Relaxed structures: Ta2VFe3

Films of Ta2VFe3 with (10-10) faces were cut to different thicknesses. Each has the bulk's composition, and bare surfaces. Indices refer to the conventional cell of the ordered crystal (P63/mmc). The in-plane lattice was held at the bulk's, and all atoms relaxed.

The (10-10) surface of Ta2VFe3 (P63/mmc), 4.2 Å film, spin-polarized, relaxed in PBEsol:
12
Lattice="4.8522 0 0 0 7.6056 0 0 0 15.8986" pbc="T T F"
Fe 2.426 1.901 6.529
Ta 0 0.477 6.667
Ta 0 3.326 6.667
Fe 1.158 5.704 7.205
Fe 3.694 5.704 7.205
V 2.426 0 7.949
V 2.426 3.803 7.949
Fe 1.158 1.901 8.693
Fe 3.694 1.901 8.693
Ta 0 4.279 9.232
Ta 0 7.129 9.232
Fe 2.426 5.704 9.369

The (10-10) surface of Ta2VFe3 (P63/mmc), 8.4 Å film, spin-polarized, relaxed in PBEsol:
24
Lattice="4.8522 0 0 0 7.6056 0 0 0 20.1007" pbc="T T F"
Fe 2.426 1.901 6.505
Ta 0 0.509 6.693
Ta 0 3.294 6.693
Fe 1.1 5.704 7.308
Fe 3.752 5.704 7.308
V 2.426 3.827 7.856
V 2.426 7.582 7.856
Fe 1.189 1.901 8.677
Fe 3.664 1.901 8.677
Ta 0 4.268 9.396
Fe 2.426 5.704 9.398
Ta 0 7.141 9.396
Ta 2.426 0.465 10.705
Fe 0 1.901 10.702
Ta 2.426 3.338 10.705
Fe 1.238 5.704 11.424
Fe 3.615 5.704 11.424
V 0 0.024 12.244
V 0 3.779 12.244
Fe 1.326 1.901 12.793
Fe 3.526 1.901 12.793
Ta 2.426 4.311 13.408
Ta 2.426 7.097 13.408
Fe 0 5.704 13.596

The (10-10) surface of Ta2VFe3 (P63/mmc), 12.6 Å film, spin-polarized, relaxed in PBEsol:
36
Lattice="4.8522 0 0 0 7.6056 0 0 0 24.3027" pbc="T T F"
Fe 2.426 1.901 6.505
Ta 0 0.501 6.689
Ta 0 3.302 6.689
Fe 1.107 5.704 7.304
Fe 3.746 5.704 7.304
V 2.426 3.822 7.864
V 2.426 7.586 7.864
Fe 1.187 1.901 8.675
Fe 3.665 1.901 8.675
Ta 0 4.269 9.382
Fe 2.426 5.704 9.392
Ta 0 7.139 9.382
Ta 2.426 0.465 10.734
Fe 0 1.901 10.694
Ta 2.426 3.338 10.734
Fe 1.262 5.704 11.44
Fe 3.59 5.704 11.44
V 0 0 12.151
V 0 3.803 12.151
Fe 1.262 1.901 12.863
Fe 3.59 1.901 12.863
Ta 2.426 4.267 13.569
Fe 0 5.704 13.609
Ta 2.426 7.141 13.569
Ta 0 0.466 14.92
Fe 2.426 1.901 14.911
Ta 0 3.336 14.92
Fe 1.187 5.704 15.627
Fe 3.665 5.704 15.627
V 2.426 0.019 16.439
V 2.426 3.783 16.439
Fe 1.107 1.901 16.999
Fe 3.746 1.901 16.999
Ta 0 4.304 17.613
Ta 0 7.104 17.613
Fe 2.426 5.704 17.798
